Relaxed structures from a DFT study of the reaction SiH3Cl(g) → SiH2Cl* + H* (dissociative adsorption) at two neighbouring atoms of a step's edge (bare Si and bare Si) on otherwise H-covered Si(001)-2×1 with unrebonded SB steps

They can include metastable forms and reference structures, such as a clean host or a free molecule. Learned potentials proposed many of the starting structures, and made any amorphous part.

A slab (ClH101Si205), relaxed in r2SCAN+rVV10 with the first 128 atoms held:
307
Lattice="15.3748 0 0 0 30.7495 0 0 0 25" pbc="T T F"
H 1.922 0.789 6
H 5.766 0.789 6
H 9.609 0.789 6
H 13.453 0.789 6
H 1.922 3.055 6
H 5.766 3.055 6
H 9.609 3.055 6
H 13.453 3.055 6
H 1.922 4.633 6
H 5.766 4.633 6
H 9.609 4.633 6
H 13.453 4.633 6
H 1.922 6.899 6
H 5.766 6.899 6
H 9.609 6.899 6
H 13.453 6.899 6
H 1.922 8.476 6
H 5.766 8.476 6
H 9.609 8.476 6
H 13.453 8.476 6
H 1.922 10.742 6
H 5.766 10.742 6
H 9.609 10.742 6
H 13.453 10.742 6
H 1.922 12.32 6
H 5.766 12.32 6
H 9.609 12.32 6
H 13.453 12.32 6
H 1.922 14.586 6
H 5.766 14.586 6
H 9.609 14.586 6
H 13.453 14.586 6
H 1.922 16.164 6
H 5.766 16.164 6
H 9.609 16.164 6
H 13.453 16.164 6
H 1.922 18.43 6
H 5.766 18.43 6
H 9.609 18.43 6
H 13.453 18.43 6
H 1.922 20.007 6
H 5.766 20.007 6
H 9.609 20.007 6
H 13.453 20.007 6
H 1.922 22.273 6
H 5.766 22.273 6
H 9.609 22.273 6
H 13.453 22.273 6
H 1.922 23.851 6
H 5.766 23.851 6
H 9.609 23.851 6
H 13.453 23.851 6
H 1.922 26.117 6
H 5.766 26.117 6
H 9.609 26.117 6
H 13.453 26.117 6
H 1.922 27.695 6
H 5.766 27.695 6
H 9.609 27.695 6
H 13.453 27.695 6
H 1.922 29.961 6
H 5.766 29.961 6
H 9.609 29.961 6
H 13.453 29.961 6
Si 1.922 1.922 6.968
Si 5.766 1.922 6.968
Si 9.609 1.922 6.968
Si 13.453 1.922 6.968
Si 1.922 5.766 6.968
Si 5.766 5.766 6.968
Si 9.609 5.766 6.968
Si 13.453 5.766 6.968
Si 1.922 9.609 6.968
Si 5.766 9.609 6.968
Si 9.609 9.609 6.968
Si 13.453 9.609 6.968
Si 1.922 13.453 6.968
Si 5.766 13.453 6.968
Si 9.609 13.453 6.968
Si 13.453 13.453 6.968
Si 1.922 17.297 6.968
Si 5.766 17.297 6.968
Si 9.609 17.297 6.968
Si 13.453 17.297 6.968
Si 1.922 21.14 6.968
Si 5.766 21.14 6.968
Si 9.609 21.14 6.968
Si 13.453 21.14 6.968
Si 1.922 24.984 6.968
Si 5.766 24.984 6.968
Si 9.609 24.984 6.968
Si 13.453 24.984 6.968
Si 1.922 28.828 6.968
Si 5.766 28.828 6.968
Si 9.609 28.828 6.968
Si 13.453 28.828 6.968
Si 0 1.922 8.327
Si 3.844 1.922 8.327
Si 7.687 1.922 8.327
Si 11.531 1.922 8.327
Si 0 5.766 8.327
Si 3.844 5.766 8.327
Si 7.687 5.766 8.327
Si 11.531 5.766 8.327
Si 0 9.609 8.327
Si 3.844 9.609 8.327
Si 7.687 9.609 8.327
Si 11.531 9.609 8.327
Si 0 13.453 8.327
Si 3.844 13.453 8.327
Si 7.687 13.453 8.327
Si 11.531 13.453 8.327
Si 0 17.297 8.327
Si 3.844 17.297 8.327
Si 7.687 17.297 8.327
Si 11.531 17.297 8.327
Si 0 21.14 8.327
Si 3.844 21.14 8.327
Si 7.687 21.14 8.327
Si 11.531 21.14 8.327
Si 0 24.984 8.327
Si 3.844 24.984 8.327
Si 7.687 24.984 8.327
Si 11.531 24.984 8.327
Si 0 28.828 8.327
Si 3.844 28.828 8.327
Si 7.687 28.828 8.327
Si 11.531 28.828 8.327
Si 0 0.002 9.624
Si 3.844 0.002 9.624
Si 7.687 0.002 9.624
Si 11.531 0.002 9.624
Si 0.005 7.685 9.623
Si 3.846 7.686 9.624
Si 7.687 7.687 9.624
Si 11.529 7.686 9.625
Si 0.002 3.843 9.745
Si 3.844 3.843 9.745
Si 7.687 3.843 9.744
Si 11.53 3.843 9.745
Si 3.873 11.516 9.72
Si 7.665 11.51 9.716
Si 11.541 11.516 9.712
Si 15.369 11.513 9.713
Si 3.876 15.367 9.694
Si 7.646 15.376 9.682
Si 11.549 15.371 9.682
Si 15.359 15.366 9.693
Si 3.877 19.219 9.68
Si 7.649 19.22 9.679
Si 11.563 19.218 9.683
Si 15.343 19.219 9.681
Si 3.863 23.065 9.686
Si 7.666 23.066 9.686
Si 11.55 23.065 9.687
Si 15.355 23.065 9.687
Si 3.861 26.923 9.714
Si 7.67 26.924 9.714
Si 11.548 26.924 9.714
Si 15.358 26.923 9.715
Si 1.922 0.02 10.932
Si 5.765 0.006 10.932
Si 9.609 0.023 10.932
Si 13.453 0.005 10.932
Si 1.925 7.666 10.933
Si 5.766 7.683 10.935
Si 9.607 7.678 10.936
Si 13.456 7.671 10.925
Si 9.604 19.231 10.949
Si 1.929 15.324 10.997
Si 9.6 15.36 10.967
Si 1.923 19.217 10.954
Si 1.922 23.108 10.995
Si 9.608 23.115 10.995
Si 13.454 3.839 11.148
Si 1.93 11.444 11.055
Si 9.607 11.461 11.051
Si 13.453 11.492 11.123
Si 5.772 15.352 11.132
Si 13.442 15.383 11.109
Si 5.763 19.216 11.123
Si 13.455 19.218 11.121
Si 13.452 23.05 11.1
Si 5.764 23.051 11.1
Si 5.765 26.919 11.14
Si 13.453 26.918 11.14
Si 1.922 26.993 11.052
Si 9.609 26.996 11.052
Si 1.923 3.843 11.153
Si 5.765 3.844 11.151
Si 9.608 3.844 11.151
Si 5.772 11.537 11.161
Si 1.947 13.381 12.342
Si 9.452 13.42 12.303
Si 1.926 17.284 12.268
Si 9.59 17.303 12.261
Si 1.922 21.149 12.268
Si 9.605 21.157 12.268
Si 1.921 25.054 12.334
Si 9.608 25.059 12.335
Si 1.922 1.83 12.416
Si 5.765 1.826 12.411
Si 9.609 1.833 12.416
Si 13.453 1.823 12.411
Si 1.925 5.855 12.416
Si 5.767 5.861 12.41
Si 9.604 5.858 12.411
Si 13.458 5.855 12.408
Si 1.927 9.487 12.401
Si 5.768 9.507 12.404
Si 9.601 9.505 12.408
Si 13.462 9.488 12.4
Si 1.922 28.949 12.399
Si 5.766 28.935 12.407
Si 13.453 28.934 12.408
Si 9.609 28.951 12.399
Si 13.494 13.433 12.499
Si 5.768 17.29 12.514
Si 13.46 17.296 12.525
Si 5.764 21.141 12.519
Si 13.453 21.141 12.523
Si 5.764 24.956 12.495
Si 13.452 24.955 12.496
Si 5.871 13.463 12.573
Si 11.39 13.704 13.535
Si 0 1.209 13.629
Si 3.845 1.21 13.628
Si 7.686 1.211 13.628
Si 11.532 1.211 13.628
Si 0.002 6.474 13.628
Si 3.847 6.477 13.629
Si 7.686 6.479 13.629
Si 11.531 6.464 13.617
Si 0.005 8.885 13.625
Si 3.849 8.889 13.624
Si 7.682 8.892 13.629
Si 11.534 8.872 13.6
Si 0.001 29.547 13.624
Si 3.843 29.548 13.624
Si 7.688 29.549 13.624
Si 11.53 29.549 13.624
Si 11.415 17.335 13.735
Si 0.102 13.472 13.795
Si 3.816 13.471 13.767
Si 0.117 17.294 13.765
Si 3.739 17.295 13.759
Si 7.788 17.281 13.766
Si 0.111 21.137 13.761
Si 3.733 21.138 13.76
Si 7.794 21.139 13.762
Si 11.418 21.148 13.759
Si 0.07 24.955 13.769
Si 3.772 24.956 13.768
Si 7.756 24.959 13.768
Si 11.459 24.961 13.768
Si 7.815 13.217 13.957
H 10.83 12.281 14.475
H 0.086 26.172 14.641
H 3.755 26.173 14.64
H 7.771 26.177 14.639
H 11.446 26.18 14.638
H 0.111 12.25 14.658
H 3.752 12.266 14.654
Si 8.348 15.315 14.932
H 3.847 1.738 15.025
H 7.684 1.739 15.025
H 11.535 1.739 15.025
H 15.371 1.738 15.025
H 3.848 5.947 15.025
H 7.687 5.942 15.023
H 15.371 5.945 15.025
H 11.535 5.953 15.02
H 0 9.419 15.019
H 3.838 9.417 15.02
H 7.681 9.409 15.029
H 11.563 9.379 15.004
Si 0.733 15.39 15.008
Si 3.146 15.378 14.991
Si 10.756 15.446 14.97
Si 0.721 19.217 14.98
Si 3.128 19.215 14.977
Si 8.392 19.211 14.975
Si 10.8 19.234 14.981
Si 0.716 23.048 14.996
Si 3.127 23.048 14.995
Si 8.4 23.051 14.995
Si 10.812 23.056 14.996
H 0.008 29.018 15.019
H 3.836 29.018 15.019
H 7.696 29.02 15.019
H 11.522 29.02 15.019
Si 10.394 11.952 15.948
H 9.654 10.681 15.967
H 11.401 15.345 16.312
H 0.195 15.408 16.4
H 3.674 15.412 16.387
H 7.904 15.422 16.358
H 0.182 19.217 16.373
H 3.663 19.218 16.371
H 7.866 19.225 16.372
H 11.348 19.218 16.37
H 0.18 23.03 16.389
H 3.663 23.03 16.388
H 7.866 23.035 16.389
H 11.349 23.035 16.389
H 9.753 13.103 16.599
Cl 12.241 11.697 16.814

A slab (ClH101Si205), relaxed in r2SCAN+rVV10 with the first 128 atoms held:
307
Lattice="15.3748 0 0 0 30.7495 0 0 0 25" pbc="T T F"
H 1.922 0.789 6
H 5.766 0.789 6
H 9.609 0.789 6
H 13.453 0.789 6
H 1.922 3.055 6
H 5.766 3.055 6
H 9.609 3.055 6
H 13.453 3.055 6
H 1.922 4.633 6
H 5.766 4.633 6
H 9.609 4.633 6
H 13.453 4.633 6
H 1.922 6.899 6
H 5.766 6.899 6
H 9.609 6.899 6
H 13.453 6.899 6
H 1.922 8.476 6
H 5.766 8.476 6
H 9.609 8.476 6
H 13.453 8.476 6
H 1.922 10.742 6
H 5.766 10.742 6
H 9.609 10.742 6
H 13.453 10.742 6
H 1.922 12.32 6
H 5.766 12.32 6
H 9.609 12.32 6
H 13.453 12.32 6
H 1.922 14.586 6
H 5.766 14.586 6
H 9.609 14.586 6
H 13.453 14.586 6
H 1.922 16.164 6
H 5.766 16.164 6
H 9.609 16.164 6
H 13.453 16.164 6
H 1.922 18.43 6
H 5.766 18.43 6
H 9.609 18.43 6
H 13.453 18.43 6
H 1.922 20.007 6
H 5.766 20.007 6
H 9.609 20.007 6
H 13.453 20.007 6
H 1.922 22.273 6
H 5.766 22.273 6
H 9.609 22.273 6
H 13.453 22.273 6
H 1.922 23.851 6
H 5.766 23.851 6
H 9.609 23.851 6
H 13.453 23.851 6
H 1.922 26.117 6
H 5.766 26.117 6
H 9.609 26.117 6
H 13.453 26.117 6
H 1.922 27.695 6
H 5.766 27.695 6
H 9.609 27.695 6
H 13.453 27.695 6
H 1.922 29.961 6
H 5.766 29.961 6
H 9.609 29.961 6
H 13.453 29.961 6
Si 1.922 1.922 6.968
Si 5.766 1.922 6.968
Si 9.609 1.922 6.968
Si 13.453 1.922 6.968
Si 1.922 5.766 6.968
Si 5.766 5.766 6.968
Si 9.609 5.766 6.968
Si 13.453 5.766 6.968
Si 1.922 9.609 6.968
Si 5.766 9.609 6.968
Si 9.609 9.609 6.968
Si 13.453 9.609 6.968
Si 1.922 13.453 6.968
Si 5.766 13.453 6.968
Si 9.609 13.453 6.968
Si 13.453 13.453 6.968
Si 1.922 17.297 6.968
Si 5.766 17.297 6.968
Si 9.609 17.297 6.968
Si 13.453 17.297 6.968
Si 1.922 21.14 6.968
Si 5.766 21.14 6.968
Si 9.609 21.14 6.968
Si 13.453 21.14 6.968
Si 1.922 24.984 6.968
Si 5.766 24.984 6.968
Si 9.609 24.984 6.968
Si 13.453 24.984 6.968
Si 1.922 28.828 6.968
Si 5.766 28.828 6.968
Si 9.609 28.828 6.968
Si 13.453 28.828 6.968
Si 0 1.922 8.327
Si 3.844 1.922 8.327
Si 7.687 1.922 8.327
Si 11.531 1.922 8.327
Si 0 5.766 8.327
Si 3.844 5.766 8.327
Si 7.687 5.766 8.327
Si 11.531 5.766 8.327
Si 0 9.609 8.327
Si 3.844 9.609 8.327
Si 7.687 9.609 8.327
Si 11.531 9.609 8.327
Si 0 13.453 8.327
Si 3.844 13.453 8.327
Si 7.687 13.453 8.327
Si 11.531 13.453 8.327
Si 0 17.297 8.327
Si 3.844 17.297 8.327
Si 7.687 17.297 8.327
Si 11.531 17.297 8.327
Si 0 21.14 8.327
Si 3.844 21.14 8.327
Si 7.687 21.14 8.327
Si 11.531 21.14 8.327
Si 0 24.984 8.327
Si 3.844 24.984 8.327
Si 7.687 24.984 8.327
Si 11.531 24.984 8.327
Si 0 28.828 8.327
Si 3.844 28.828 8.327
Si 7.687 28.828 8.327
Si 11.531 28.828 8.327
Si 0 0.002 9.624
Si 3.843 0.002 9.624
Si 7.687 0.002 9.624
Si 11.531 0.002 9.624
Si 3.835 7.684 9.62
Si 7.69 7.686 9.624
Si 11.532 7.686 9.624
Si 15.371 7.686 9.624
Si 0 3.843 9.745
Si 3.841 3.843 9.744
Si 7.688 3.843 9.744
Si 11.532 3.843 9.744
Si 3.85 11.515 9.712
Si 7.681 11.518 9.713
Si 11.554 11.511 9.718
Si 15.344 11.516 9.72
Si 3.858 15.367 9.691
Si 7.675 15.368 9.688
Si 11.563 15.371 9.691
Si 15.343 15.369 9.691
Si 3.875 19.219 9.681
Si 7.656 19.218 9.682
Si 11.572 19.221 9.677
Si 15.341 19.219 9.68
Si 3.864 23.065 9.687
Si 7.669 23.065 9.687
Si 11.552 23.066 9.686
Si 15.355 23.066 9.686
Si 3.861 26.923 9.714
Si 7.671 26.923 9.714
Si 11.549 26.924 9.714
Si 15.358 26.923 9.714
Si 1.922 0.02 10.932
Si 5.765 0.005 10.932
Si 9.609 0.022 10.932
Si 13.453 0.007 10.932
Si 1.917 7.667 10.933
Si 5.759 7.668 10.919
Si 9.612 7.673 10.935
Si 13.452 7.686 10.935
Si 9.617 19.228 10.945
Si 1.915 15.326 10.996
Si 9.611 15.332 10.999
Si 1.921 19.218 10.953
Si 1.922 23.109 10.994
Si 9.611 23.112 10.995
Si 5.763 3.837 11.147
Si 1.913 11.446 11.054
Si 5.766 11.5 11.12
Si 9.613 11.463 11.058
Si 5.776 15.39 11.101
Si 13.45 15.359 11.123
Si 5.764 19.22 11.119
Si 13.457 19.217 11.124
Si 5.766 23.05 11.1
Si 13.454 23.052 11.099
Si 5.766 26.918 11.14
Si 13.453 26.919 11.14
Si 1.922 26.993 11.052
Si 9.61 26.995 11.052
Si 1.92 3.843 11.153
Si 9.61 3.842 11.15
Si 13.453 3.844 11.151
Si 13.447 11.547 11.163
Si 1.898 13.383 12.34
Si 1.919 17.286 12.268
Si 9.634 17.299 12.255
Si 1.922 21.15 12.267
Si 9.614 21.154 12.267
Si 1.923 25.054 12.334
Si 9.611 25.057 12.334
Si 1.921 1.83 12.416
Si 5.765 1.823 12.411
Si 9.61 1.832 12.416
Si 13.453 1.826 12.411
Si 1.917 5.855 12.416
Si 5.758 5.854 12.404
Si 9.616 5.855 12.41
Si 13.452 5.862 12.409
Si 1.914 9.489 12.399
Si 5.749 9.49 12.386
Si 9.623 9.502 12.403
Si 13.45 9.513 12.403
Si 9.778 13.382 12.372
Si 1.922 28.949 12.399
Si 5.766 28.933 12.408
Si 13.453 28.935 12.407
Si 9.61 28.95 12.399
Si 5.73 13.446 12.494
Si 5.761 17.299 12.521
Si 13.45 17.292 12.512
Si 5.767 21.142 12.523
Si 13.454 21.142 12.519
Si 5.767 24.955 12.496
Si 13.454 24.956 12.495
Si 13.35 13.483 12.566
Si -0.001 1.21 13.629
Si 3.844 1.209 13.629
Si 7.687 1.21 13.628
Si 11.532 1.211 13.628
Si 3.841 6.473 13.627
Si 7.685 6.461 13.612
Si 11.533 6.478 13.629
Si 15.37 6.479 13.629
Si 3.836 8.884 13.619
Si 7.677 8.867 13.573
Si 11.539 8.891 13.629
Si 15.367 8.891 13.624
Si 7.817 13.72 13.56
Si 0 29.548 13.624
Si 3.843 29.547 13.624
Si 7.688 29.548 13.624
Si 11.531 29.549 13.624
Si 7.81 17.339 13.721
Si 0.029 13.477 13.76
Si 3.746 13.481 13.787
Si 0.105 17.297 13.757
Si 3.729 17.298 13.763
Si 11.43 17.274 13.765
Si 0.111 21.139 13.76
Si 3.733 21.139 13.761
Si 7.802 21.147 13.758
Si 11.424 21.136 13.762
Si 0.072 24.957 13.768
Si 3.774 24.956 13.768
Si 7.76 24.961 13.768
Si 11.462 24.958 13.768
Si 11.456 13.195 13.998
H 0.087 12.27 14.646
H 0.089 26.174 14.64
H 3.758 26.173 14.64
H 7.774 26.18 14.637
H 11.447 26.175 14.64
H 3.747 12.259 14.652
H 8.128 12.319 14.764
Si 10.881 15.307 14.941
H 3.847 1.738 15.025
H 7.683 1.739 15.025
H 11.534 1.739 15.025
H 15.371 1.739 15.025
H 3.849 5.947 15.024
H 11.531 5.94 15.023
H 15.369 5.948 15.025
H 7.679 5.964 15.02
H 0.006 9.419 15.02
H 3.849 9.419 15.013
H 7.626 9.372 14.98
H 11.542 9.406 15.029
Si 0.699 15.38 14.988
Si 3.111 15.396 15.005
Si 8.47 15.462 14.978
Si 0.716 19.216 14.977
Si 3.123 19.22 14.98
Si 8.42 19.232 14.978
Si 10.827 19.205 14.972
Si 0.717 23.049 14.995
Si 3.128 23.049 14.996
Si 10.818 23.049 14.994
Si 8.407 23.055 14.995
H 0.008 29.018 15.019
H 3.836 29.018 15.019
H 7.696 29.02 15.019
H 11.523 29.02 15.019
H 9.602 10.602 15.739
Si 8.573 11.592 16.075
H 7.794 15.424 16.305
H 0.173 15.412 16.385
H 3.652 15.409 16.396
H 11.324 15.458 16.362
H 0.182 19.219 16.371
H 3.662 19.218 16.372
H 7.868 19.211 16.365
H 11.352 19.221 16.37
H 0.181 23.031 16.388
H 3.664 23.031 16.388
H 7.87 23.033 16.387
H 11.352 23.034 16.388
H 7.312 11.054 16.618
Cl 9.294 12.968 17.388

A slab (ClH101Si205), relaxed in r2SCAN+rVV10 with the first 128 atoms held:
307
Lattice="15.3748 0 0 0 30.7495 0 0 0 25" pbc="T T F"
H 1.922 0.789 6
H 5.766 0.789 6
H 9.609 0.789 6
H 13.453 0.789 6
H 1.922 3.055 6
H 5.766 3.055 6
H 9.609 3.055 6
H 13.453 3.055 6
H 1.922 4.633 6
H 5.766 4.633 6
H 9.609 4.633 6
H 13.453 4.633 6
H 1.922 6.899 6
H 5.766 6.899 6
H 9.609 6.899 6
H 13.453 6.899 6
H 1.922 8.476 6
H 5.766 8.476 6
H 9.609 8.476 6
H 13.453 8.476 6
H 1.922 10.742 6
H 5.766 10.742 6
H 9.609 10.742 6
H 13.453 10.742 6
H 1.922 12.32 6
H 5.766 12.32 6
H 9.609 12.32 6
H 13.453 12.32 6
H 1.922 14.586 6
H 5.766 14.586 6
H 9.609 14.586 6
H 13.453 14.586 6
H 1.922 16.164 6
H 5.766 16.164 6
H 9.609 16.164 6
H 13.453 16.164 6
H 1.922 18.43 6
H 5.766 18.43 6
H 9.609 18.43 6
H 13.453 18.43 6
H 1.922 20.007 6
H 5.766 20.007 6
H 9.609 20.007 6
H 13.453 20.007 6
H 1.922 22.273 6
H 5.766 22.273 6
H 9.609 22.273 6
H 13.453 22.273 6
H 1.922 23.851 6
H 5.766 23.851 6
H 9.609 23.851 6
H 13.453 23.851 6
H 1.922 26.117 6
H 5.766 26.117 6
H 9.609 26.117 6
H 13.453 26.117 6
H 1.922 27.695 6
H 5.766 27.695 6
H 9.609 27.695 6
H 13.453 27.695 6
H 1.922 29.961 6
H 5.766 29.961 6
H 9.609 29.961 6
H 13.453 29.961 6
Si 1.922 1.922 6.968
Si 5.766 1.922 6.968
Si 9.609 1.922 6.968
Si 13.453 1.922 6.968
Si 1.922 5.766 6.968
Si 5.766 5.766 6.968
Si 9.609 5.766 6.968
Si 13.453 5.766 6.968
Si 1.922 9.609 6.968
Si 5.766 9.609 6.968
Si 9.609 9.609 6.968
Si 13.453 9.609 6.968
Si 1.922 13.453 6.968
Si 5.766 13.453 6.968
Si 9.609 13.453 6.968
Si 13.453 13.453 6.968
Si 1.922 17.297 6.968
Si 5.766 17.297 6.968
Si 9.609 17.297 6.968
Si 13.453 17.297 6.968
Si 1.922 21.14 6.968
Si 5.766 21.14 6.968
Si 9.609 21.14 6.968
Si 13.453 21.14 6.968
Si 1.922 24.984 6.968
Si 5.766 24.984 6.968
Si 9.609 24.984 6.968
Si 13.453 24.984 6.968
Si 1.922 28.828 6.968
Si 5.766 28.828 6.968
Si 9.609 28.828 6.968
Si 13.453 28.828 6.968
Si 0 1.922 8.327
Si 3.844 1.922 8.327
Si 7.687 1.922 8.327
Si 11.531 1.922 8.327
Si 0 5.766 8.327
Si 3.844 5.766 8.327
Si 7.687 5.766 8.327
Si 11.531 5.766 8.327
Si 0 9.609 8.327
Si 3.844 9.609 8.327
Si 7.687 9.609 8.327
Si 11.531 9.609 8.327
Si 0 13.453 8.327
Si 3.844 13.453 8.327
Si 7.687 13.453 8.327
Si 11.531 13.453 8.327
Si 0 17.297 8.327
Si 3.844 17.297 8.327
Si 7.687 17.297 8.327
Si 11.531 17.297 8.327
Si 0 21.14 8.327
Si 3.844 21.14 8.327
Si 7.687 21.14 8.327
Si 11.531 21.14 8.327
Si 0 24.984 8.327
Si 3.844 24.984 8.327
Si 7.687 24.984 8.327
Si 11.531 24.984 8.327
Si 0 28.828 8.327
Si 3.844 28.828 8.327
Si 7.687 28.828 8.327
Si 11.531 28.828 8.327
Si 0 0.002 9.624
Si 3.844 0.002 9.624
Si 7.688 0.002 9.624
Si 11.531 0.002 9.624
Si -0.001 7.686 9.625
Si 3.844 7.686 9.626
Si 7.693 7.686 9.625
Si 11.538 7.685 9.622
Si 0.001 3.844 9.745
Si 3.843 3.843 9.745
Si 7.69 3.843 9.745
Si 11.533 3.843 9.744
Si 3.852 11.513 9.713
Si 7.682 11.517 9.713
Si 11.558 11.511 9.716
Si 15.344 11.515 9.719
Si 3.847 15.372 9.682
Si 7.674 15.369 9.686
Si 11.554 15.369 9.694
Si 15.336 15.371 9.688
Si 3.876 19.218 9.683
Si 7.656 19.218 9.683
Si 11.569 19.219 9.679
Si 15.34 19.219 9.681
Si 3.864 23.065 9.687
Si 7.669 23.065 9.687
Si 11.552 23.065 9.686
Si 15.355 23.065 9.686
Si 3.861 26.923 9.715
Si 7.671 26.923 9.715
Si 11.549 26.923 9.714
Si 15.358 26.923 9.714
Si 1.922 0.021 10.932
Si 5.766 0.006 10.932
Si 9.61 0.02 10.932
Si 13.453 0.006 10.932
Si 1.922 7.667 10.932
Si 5.769 7.677 10.931
Si 9.618 7.665 10.928
Si 13.455 7.687 10.938
Si 9.614 19.219 10.949
Si 1.907 15.331 10.99
Si 9.604 15.313 11.01
Si 1.92 19.219 10.953
Si 1.922 23.11 10.994
Si 9.611 23.108 10.995
Si 5.766 3.84 11.149
Si 9.613 3.84 11.15
Si 1.913 11.445 11.051
Si 5.769 11.498 11.124
Si 9.616 11.452 11.052
Si 5.759 15.41 11.079
Si 13.446 15.356 11.123
Si 5.766 19.222 11.124
Si 13.454 19.215 11.124
Si 5.767 23.051 11.1
Si 13.454 23.051 11.1
Si 5.766 26.918 11.14
Si 13.453 26.919 11.14
Si 1.922 26.994 11.052
Si 9.61 26.993 11.052
Si 1.922 3.844 11.153
Si 13.455 3.844 11.151
Si 13.449 11.545 11.164
Si 1.885 13.387 12.328
Si 1.915 17.288 12.267
Si 9.629 17.287 12.261
Si 9.614 21.148 12.268
Si 1.922 21.151 12.268
Si 1.922 25.055 12.334
Si 9.611 25.054 12.334
Si 1.922 1.831 12.416
Si 5.766 1.824 12.411
Si 9.61 1.83 12.416
Si 13.454 1.826 12.411
Si 1.921 5.857 12.416
Si 5.766 5.857 12.41
Si 9.622 5.851 12.41
Si 13.455 5.862 12.411
Si 1.918 9.489 12.399
Si 5.771 9.496 12.415
Si 9.634 9.49 12.389
Si 13.451 9.514 12.41
Si 9.788 13.357 12.379
Si 1.922 28.949 12.399
Si 5.766 28.934 12.408
Si 9.61 28.948 12.399
Si 13.453 28.934 12.407
Si 5.709 13.477 12.45
Si 5.762 17.3 12.527
Si 13.446 17.289 12.512
Si 5.767 21.143 12.524
Si 13.453 21.141 12.519
Si 5.767 24.956 12.497
Si 13.454 24.956 12.495
Si 13.341 13.48 12.564
Si 7.793 13.725 13.525
Si -0.001 1.21 13.628
Si 3.845 1.21 13.628
Si 7.688 1.21 13.628
Si 11.533 1.21 13.628
Si -0.001 6.479 13.629
Si 3.846 6.473 13.628
Si 7.696 6.46 13.617
Si 11.537 6.478 13.631
Si 3.84 8.885 13.621
Si 7.714 8.866 13.597
Si 11.539 8.893 13.635
Si 15.372 8.891 13.625
Si 0.001 29.548 13.624
Si 3.844 29.548 13.624
Si 7.688 29.548 13.624
Si 11.531 29.548 13.624
Si 7.81 17.328 13.742
Si 0.022 13.477 13.755
Si 3.735 13.496 13.765
Si 0.101 17.298 13.757
Si 3.726 17.302 13.761
Si 11.428 17.264 13.768
Si 0.11 21.139 13.76
Si 3.733 21.14 13.761
Si 7.802 21.143 13.76
Si 11.424 21.131 13.763
Si 0.071 24.957 13.768
Si 3.773 24.957 13.769
Si 7.76 24.958 13.769
Si 11.462 24.955 13.769
Si 11.464 13.163 14.016
H 7.79 12.29 14.541
H 0.088 12.27 14.64
H 3.737 12.268 14.625
H 0.088 26.175 14.639
H 3.757 26.174 14.64
H 7.777 26.176 14.639
H 11.445 26.172 14.641
Si 10.891 15.284 14.935
H 3.848 1.738 15.025
H 7.685 1.739 15.025
H 11.535 1.738 15.025
H 15.372 1.738 15.025
H 0 5.949 15.025
H 11.534 5.935 15.022
H 3.851 5.95 15.027
H 7.692 5.951 15.022
H 0.015 9.418 15.022
H 3.836 9.415 15.019
H 7.747 9.374 15.004
H 11.515 9.415 15.031
Si 0.693 15.379 14.985
Si 3.105 15.4 15
Si 8.487 15.436 14.976
Si 0.713 19.217 14.976
Si 3.121 19.222 14.98
Si 8.422 19.23 14.984
Si 10.828 19.199 14.973
Si 0.716 23.049 14.995
Si 10.819 23.045 14.994
Si 3.127 23.05 14.996
Si 8.408 23.052 14.996
H 0.008 29.019 15.019
H 3.836 29.019 15.019
H 7.695 29.019 15.019
H 11.524 29.018 15.019
H 5.977 10.98 15.412
Si 6.852 12.102 15.786
H 6.132 13.353 16.069
H 7.836 15.334 16.316
H 0.171 15.409 16.384
H 3.655 15.398 16.388
H 11.317 15.438 16.361
H 0.179 19.22 16.371
H 3.66 19.217 16.372
H 7.872 19.216 16.372
H 11.355 19.216 16.37
H 0.18 23.031 16.388
H 3.663 23.032 16.389
H 7.871 23.031 16.388
H 11.353 23.03 16.388
Cl 8.147 11.647 17.273
